Relaxed structures from a DFT study of an O vacancy in amorphous In-Ga oxide (In:Ga = 1:2)

They can include metastable forms and reference structures, such as a clean host or a free molecule. Learned potentials proposed many of the starting structures, and made any amorphous part.

A periodic cell (Ga48In24O107), relaxed in HSE06:
179
Lattice="13.0356 0 0 0 13.0356 0 0 0 13.0356" pbc="T T T"
Ga 10.971 0.487 0.115
O 3.898 2.705 0.126
O 1.131 6.412 0.118
O 4.215 11.031 0.176
O 6.426 4.635 0.3
O 6.218 8.889 0.382
O 11.414 2.22 0.517
Ga 0.007 3.146 0.532
O 8.828 8.33 0.671
Ga 10.031 9.825 0.731
O 3.853 5.619 0.762
In 2.742 1.099 0.98
Ga 4.761 4.043 1.021
O 3.407 8.601 1.064
In 2.317 10.435 1.308
In 5.716 12.232 1.254
O 7.154 2.311 1.405
Ga 7.874 4.109 1.398
In 10.351 6.847 1.371
O 0.485 9.398 1.4
O 10.98 12.598 1.703
Ga 0.895 5.858 1.846
O 1.493 12.487 1.787
O 0.93 3.993 1.877
O 8.928 10.757 1.86
O 10.945 8.779 2.041
O 9.044 5.386 2.066
In 7.434 9.262 2.075
O 4.307 0.312 2.203
O 12.198 6.22 2.317
In 4.096 7.056 2.264
O 7.529 12.97 2.442
Ga 9.333 12.414 2.598
O 6.05 10.76 2.722
O 4.743 3.728 2.826
In 12.77 12.8 2.879
O 2.259 1.814 2.986
O 5.895 6.174 3.014
O 2.246 6.341 3.019
Ga 12.482 9.203 2.951
Ga 7.627 1.793 3.143
O 12.488 1.8 3.069
O 2.978 10.699 3.27
O 7.52 3.806 3.378
O 9.482 1.535 3.462
Ga 0.9 3.021 3.472
In 2.802 12.723 3.591
O 4.875 8.394 3.661
O 12.573 10.9 3.728
Ga 4.591 10.13 3.781
O 7.811 8.335 3.872
Ga 11.07 2.546 4.048
Ga 8.817 5.21 3.957
Ga 5.899 4.629 4.096
O 9.998 6.704 4.178
In 3.83 2.532 4.266
O 12.559 3.934 4.442
In 12.032 6.156 4.405
Ga 6.265 7.392 4.434
O 12.935 8.103 4.367
In 6.892 11.991 4.365
O 9.26 12.147 4.433
O 6.945 1.002 4.738
O 9.974 3.956 4.736
Ga 2.61 5.634 4.7
O 2.179 3.809 4.777
O 1.019 12.791 4.829
Ga 9.347 8.243 4.939
O 7.325 5.833 5.143
O 3.529 0.711 5.239
O 4.272 6.048 5.245
O 5.143 11.056 5.255
Ga 9.242 0.774 5.413
O 5.377 3.365 5.397
O 10.479 9.61 5.378
Ga 0.378 11.143 5.373
O 11.045 1.345 5.527
O 7.613 10.48 5.628
O 1.128 6.146 5.666
O 1.573 9.855 5.84
Ga 1.002 8.026 5.962
Ga 9.351 10.945 6.049
O 5.956 8.106 6.205
Ga 1.973 0.72 6.34
O 8.521 2.204 6.416
In 0.379 4.214 6.375
O 11.656 5.663 6.386
O 0.646 1.994 6.54
Ga 9.706 3.562 6.549
In 6.446 2.089 6.602
Ga 6.071 9.966 6.586
O 9.052 7.602 6.746
O 2.873 8.034 6.742
Ga 4.466 7.089 6.889
O 12.409 11.296 6.89
O 9.186 12.597 6.888
Ga 11.99 1.518 7.089
Ga 7.431 6.177 7.054
O 8.884 5.001 7.314
Ga 10.288 6.288 7.346
Ga 2.744 9.857 7.317
O 12.69 8.261 7.356
Ga 11.54 9.741 7.369
O 2.133 12.118 7.366
O 5.668 5.732 7.525
O 6.153 0.269 7.594
O 3.266 1.485 7.62
O 11.228 3.188 7.563
O 4.497 10.516 7.713
O 9.779 10.087 7.808
In 4.179 12.655 7.873
O 7.086 10.072 8.212
O 0.724 4.299 8.357
Ga 8.507 8.821 8.395
O 6.402 3.18 8.509
In 8.014 12.707 8.537
O 11.995 0.515 8.579
O 3.357 4.353 8.668
O 7.61 7.152 8.709
Ga 5.179 4.535 8.85
O 4.667 7.886 8.798
In 0.423 11.855 8.809
Ga 2.932 2.565 8.986
O 2.025 9.626 9.026
O 10.753 6.081 9.096
O 8.793 1.537 9.238
In 11.892 4.279 9.328
O 12.138 10.097 9.301
O 1.995 7.032 9.449
In 0.327 8.289 9.385
Ga 1.775 5.22 9.616
In 5.619 10.49 9.694
Ga 7.771 2.943 9.77
Ga 6.108 7.28 9.793
Ga 3.251 8.324 9.927
O 9.418 8.584 10.037
O 4.261 12.267 9.992
In 10.627 0.935 10.07
O 1.577 2.368 10.214
O 9.53 12.102 10.168
O 6.882 12.183 10.222
O 4.174 2.361 10.404
O 5.646 5.537 10.377
O 0.032 5.581 10.435
O 8.311 4.544 10.512
O 10.93 2.979 10.644
In 9.461 6.538 10.617
In 10.459 10.277 10.566
O 6.444 8.855 10.726
O 3.985 9.867 10.94
In 0.96 0.503 11.043
In 5.353 0.763 10.985
O 6.897 2.214 11.269
O 2.562 4.741 11.295
O 12.989 8.175 11.444
O 11.92 0.211 11.619
Ga 6.953 5.129 11.648
O 3.768 7.537 11.607
Ga 3.181 11.452 11.599
Ga 8.163 12.102 11.62
Ga 2.787 2.928 11.651
O 7.725 6.818 11.712
Ga 12.607 6.314 12.031
O 2.909 0.196 12.061
O 8.604 10.374 12.114
Ga 7.625 8.662 12.179
O 10.763 6.647 12.324
O 1.561 10.666 12.298
Ga 10.627 3.5 12.389
Ga 2.838 6.19 12.394
O 9.177 0.479 12.521
O 11.335 10.24 12.505
Ga 0.067 9.583 12.619
O 6.608 13.021 12.621
Ga 4.502 9.045 12.67
Ga 7.803 1.744 12.819
O 1.27 2.097 12.772
O 12.112 4.531 12.794
O 8.92 3.403 12.98

A periodic cell (Ga48In24O107), relaxed in r2SCAN:
179
Lattice="13.0356 0 0 0 13.0356 0 0 0 13.0356" pbc="T T T"
O 1.004 1.782 0.028
Ga 10.847 0.428 0.103
O 3.82 2.849 0.061
O 1.095 6.436 0.151
O 4.026 10.891 0.174
O 6.44 4.617 0.315
O 6.148 8.909 0.431
O 11.223 2.159 0.566
O 3.928 5.733 0.711
Ga 12.898 2.994 0.8
O 8.729 8.27 0.756
Ga 9.926 9.754 0.786
In 2.791 1.124 0.93
Ga 4.762 4.121 1.007
O 3.308 8.463 1.144
In 5.539 12.147 1.067
O 7.232 2.276 1.403
Ga 7.916 4.064 1.368
In 10.328 6.805 1.407
O 0.378 9.237 1.431
In 2.185 10.319 1.357
O 10.934 12.529 1.682
O 1.512 12.436 1.767
O 0.985 3.982 1.89
Ga 0.899 5.844 1.875
O 8.822 10.702 1.888
O 9.103 5.283 2.102
O 10.842 8.737 2.136
O 4.314 0.299 2.188
In 7.291 9.235 2.211
O 12.2 6.181 2.362
In 4.147 7 2.364
O 7.624 12.982 2.614
O 5.957 10.89 2.676
Ga 9.336 12.285 2.676
O 4.76 3.745 2.792
In 12.754 12.816 2.795
O 12.532 1.871 2.941
O 2.333 1.802 2.98
Ga 12.408 9.149 3.001
O 5.978 6.144 3.078
O 2.269 6.287 3.057
Ga 7.671 1.795 3.172
O 2.894 10.601 3.291
O 7.558 3.784 3.421
O 5.227 8.474 3.402
Ga 1.032 3.029 3.498
O 9.535 1.578 3.575
In 2.779 12.671 3.566
Ga 4.555 10.095 3.7
O 12.554 10.894 3.661
Ga 8.854 5.139 4.008
O 7.864 8.345 4.012
Ga 11.155 2.571 4.068
Ga 5.949 4.594 4.093
In 4.006 2.413 4.221
O 10.036 6.628 4.217
O 12.921 8.076 4.424
In 6.55 12.221 4.363
O 6.418 1.254 4.513
O 12.649 3.902 4.456
In 12.075 6.101 4.47
Ga 6.311 7.365 4.536
O 9.637 12.129 4.476
O 2.278 3.776 4.832
O 10.065 3.959 4.818
Ga 2.664 5.609 4.754
O 0.99 12.828 4.801
Ga 9.424 8.171 4.981
O 3.56 0.648 5.222
O 4.281 6.258 5.214
O 4.967 11.013 5.21
O 7.342 5.795 5.257
Ga 0.31 11.181 5.307
Ga 9.489 0.711 5.426
O 10.498 9.6 5.373
O 5.299 3.53 5.472
O 11.227 1.365 5.569
O 7.511 10.802 5.582
O 1.193 6.148 5.745
O 1.525 9.925 5.794
Ga 1.04 8.072 5.998
Ga 9.315 10.978 5.999
O 5.889 8.207 6.191
Ga 2.049 0.707 6.334
O 8.503 2.109 6.255
In 0.487 4.18 6.389
In 6.415 2.123 6.542
O 11.741 5.543 6.479
Ga 6.028 10.073 6.537
O 0.706 1.984 6.591
Ga 9.708 3.433 6.591
O 2.874 8.181 6.748
O 9.216 7.57 6.798
O 12.354 11.306 6.849
Ga 4.439 7.182 6.936
O 9.33 12.615 6.942
Ga 12.095 1.451 7.195
Ga 7.339 5.904 7.181
Ga 11.451 9.712 7.217
Ga 2.763 10.086 7.219
O 12.627 8.26 7.323
O 6.177 0.235 7.398
O 8.909 4.891 7.365
Ga 10.323 6.189 7.379
O 2.192 12.139 7.389
O 3.171 1.632 7.629
O 11.174 3.032 7.69
O 5.543 5.764 7.676
O 4.525 10.657 7.734
O 9.732 10.1 7.757
O 7.128 9.982 8.124
Ga 8.544 8.721 8.301
In 4.202 12.879 8.291
O 6.466 3.278 8.391
O 0.823 4.071 8.429
In 7.936 12.645 8.454
O 3.228 4.601 8.555
O 7.584 7.071 8.684
In 0.478 11.642 8.699
O 12.249 0.505 8.767
Ga 2.527 2.858 8.767
O 4.619 8.035 8.823
O 1.838 9.767 8.869
Ga 5.042 4.383 8.993
O 10.79 5.992 9.134
O 8.738 1.505 9.181
O 12.068 10.143 9.322
In 11.907 4.191 9.358
O 1.926 7.213 9.411
In 0.176 8.328 9.375
Ga 1.792 5.407 9.616
In 5.671 10.299 9.606
Ga 7.717 2.911 9.736
Ga 6.024 7.199 9.72
O 9.46 8.494 9.941
Ga 3.139 8.589 9.859
In 10.536 0.845 10.026
O 4.304 2.83 10.104
O 9.42 12.046 10.113
O 6.753 12.056 10.148
O 1.583 12.369 10.304
O 1.709 2.526 10.433
O 8.28 4.522 10.442
O 0.062 5.526 10.426
O 5.593 5.52 10.442
In 9.45 6.487 10.619
In 10.364 10.233 10.575
O 3.857 10.254 10.642
O 11.019 2.848 10.68
In 5.159 0.804 10.807
O 6.364 8.715 10.773
In 0.669 0.907 11.213
O 6.793 2.191 11.231
O 2.672 5.045 11.265
O 12.88 8.098 11.44
Ga 3.119 3.279 11.463
Ga 2.801 11.532 11.538
O 11.81 0.114 11.599
Ga 6.968 5.092 11.648
O 3.6 7.866 11.595
Ga 8.039 12.028 11.574
O 7.773 6.752 11.797
O 3.438 0.218 12.094
Ga 12.596 6.212 12.057
O 8.527 10.292 12.069
Ga 7.544 8.58 12.247
O 9.123 0.454 12.402
Ga 10.609 3.468 12.387
O 10.75 6.522 12.357
O 1.44 10.527 12.388
Ga 2.822 6.446 12.47
O 11.222 10.155 12.546
O 6.618 12.969 12.588
Ga 12.969 9.471 12.661
Ga 7.73 1.684 12.767
O 12.154 4.404 12.835
Ga 4.417 9.083 12.8
O 8.859 3.432 12.857

A periodic cell (Ga48In24O107), relaxed in HSE06:
179
Lattice="13.0356 0 0 0 13.0356 0 0 0 13.0356" pbc="T T T"
Ga 10.886 0.444 0.122
O 3.787 2.876 0.056
O 1.092 6.435 0.147
O 4.039 10.873 0.158
O 6.443 4.588 0.305
O 6.159 8.895 0.436
O 11.3 2.175 0.568
Ga 12.958 3.049 0.676
O 3.941 5.752 0.722
O 8.733 8.267 0.753
Ga 9.935 9.742 0.759
In 2.811 1.14 0.909
Ga 4.753 4.124 0.997
In 5.533 12.127 1.055
O 3.307 8.482 1.186
O 7.254 2.258 1.411
Ga 7.922 4.049 1.365
In 10.318 6.806 1.396
O 0.385 9.284 1.425
In 2.193 10.346 1.354
O 10.955 12.547 1.7
O 1.511 12.462 1.766
O 0.934 3.985 1.881
Ga 0.875 5.849 1.868
O 8.863 10.678 1.899
O 4.311 0.289 2.146
O 9.09 5.295 2.094
O 10.87 8.729 2.097
In 7.32 9.23 2.197
O 12.184 6.19 2.355
In 4.117 6.999 2.391
O 7.653 12.959 2.588
O 5.98 10.868 2.651
Ga 9.359 12.266 2.682
O 4.764 3.726 2.779
In 12.771 12.809 2.807
O 2.32 1.827 2.945
O 12.524 1.821 3.043
Ga 12.412 9.17 2.988
O 5.935 6.137 3.102
O 2.243 6.274 3.05
Ga 7.692 1.764 3.172
O 2.926 10.655 3.267
O 7.566 3.78 3.405
O 5.189 8.464 3.422
Ga 0.973 3.014 3.475
In 2.797 12.713 3.547
O 9.539 1.571 3.602
Ga 4.567 10.105 3.688
O 12.564 10.905 3.677
Ga 8.848 5.138 4.003
O 7.846 8.333 3.998
Ga 11.133 2.556 4.095
Ga 5.959 4.566 4.069
In 3.908 2.498 4.236
O 10.012 6.638 4.212
In 6.62 12.17 4.338
O 12.607 3.925 4.439
O 12.917 8.095 4.414
In 12.048 6.143 4.452
Ga 6.297 7.361 4.534
O 9.591 12.13 4.495
O 6.564 1.177 4.573
O 2.216 3.782 4.808
O 10.039 3.952 4.825
Ga 2.604 5.613 4.758
O 1.022 12.826 4.818
Ga 9.398 8.174 4.987
O 3.55 0.705 5.193
O 4.217 6.229 5.235
O 5.004 11.022 5.186
O 7.324 5.785 5.261
Ga 0.34 11.184 5.314
O 5.319 3.485 5.435
O 10.475 9.602 5.38
Ga 9.463 0.71 5.45
O 11.201 1.372 5.617
O 7.515 10.75 5.585
O 1.136 6.151 5.737
O 1.549 9.923 5.79
Ga 1.027 8.079 6.002
Ga 9.296 10.973 6.027
O 5.847 8.189 6.177
Ga 2.059 0.699 6.331
O 8.514 2.107 6.308
In 0.358 4.211 6.372
In 6.424 2.108 6.54
O 11.692 5.592 6.452
Ga 6.014 10.052 6.532
Ga 9.704 3.439 6.599
O 0.724 2.003 6.659
O 9.227 7.591 6.801
O 2.844 8.161 6.768
O 12.374 11.287 6.849
Ga 4.411 7.161 6.929
O 9.284 12.604 6.956
Ga 12.094 1.468 7.217
Ga 7.282 5.845 7.188
Ga 11.444 9.707 7.196
Ga 2.771 10.07 7.227
O 12.638 8.28 7.332
O 8.885 4.889 7.358
Ga 10.277 6.188 7.387
O 2.196 12.148 7.399
O 6.164 0.279 7.474
O 3.161 1.635 7.639
O 11.213 3.09 7.665
O 5.494 5.733 7.688
O 4.524 10.657 7.72
O 9.741 10.091 7.772
O 7.104 9.924 8.111
Ga 8.534 8.705 8.292
In 4.184 12.893 8.333
O 6.496 3.293 8.391
O 0.783 4.111 8.392
In 7.935 12.717 8.487
Ga 2.319 2.876 8.617
O 3.202 4.535 8.622
O 7.565 7.048 8.652
In 0.482 11.639 8.692
O 12.242 0.508 8.772
O 4.604 8.025 8.817
O 1.843 9.772 8.87
Ga 5.032 4.332 9.036
O 10.747 5.967 9.138
O 8.791 1.527 9.193
O 12.081 10.154 9.336
In 11.885 4.208 9.377
O 1.932 7.226 9.442
In 0.206 8.366 9.37
Ga 1.802 5.423 9.636
In 5.686 10.305 9.597
Ga 6.018 7.202 9.691
Ga 7.729 2.909 9.752
O 9.449 8.483 9.933
Ga 3.158 8.594 9.874
In 10.557 0.831 10.057
O 6.792 12.029 10.144
O 9.445 12.049 10.14
O 4.467 2.853 10.224
O 1.584 12.354 10.296
O 1.751 2.505 10.364
O 0.059 5.543 10.401
O 5.59 5.54 10.438
O 8.273 4.516 10.486
In 10.362 10.218 10.549
In 9.45 6.492 10.638
O 3.865 10.263 10.607
O 11.025 2.847 10.677
In 5.175 0.821 10.807
O 6.364 8.71 10.757
In 0.711 0.903 11.186
O 6.874 2.099 11.228
O 2.653 5.037 11.283
Ga 3.148 3.274 11.41
O 12.902 8.121 11.43
Ga 2.822 11.527 11.524
O 11.851 0.155 11.617
Ga 6.946 5.12 11.649
O 3.59 7.881 11.625
Ga 8.059 12.013 11.585
O 7.781 6.759 11.805
Ga 12.602 6.25 12.03
O 3.457 0.209 12.089
O 8.537 10.273 12.071
Ga 7.537 8.582 12.236
O 9.164 0.434 12.434
Ga 10.618 3.449 12.385
O 10.762 6.553 12.354
O 1.455 10.547 12.392
Ga 2.826 6.437 12.476
O 11.225 10.154 12.519
O 6.654 12.924 12.609
Ga 12.98 9.498 12.651
Ga 7.763 1.645 12.79
O 12.154 4.428 12.764
Ga 4.42 9.062 12.845
O 8.892 3.393 12.89
O 1.061 1.821 12.997
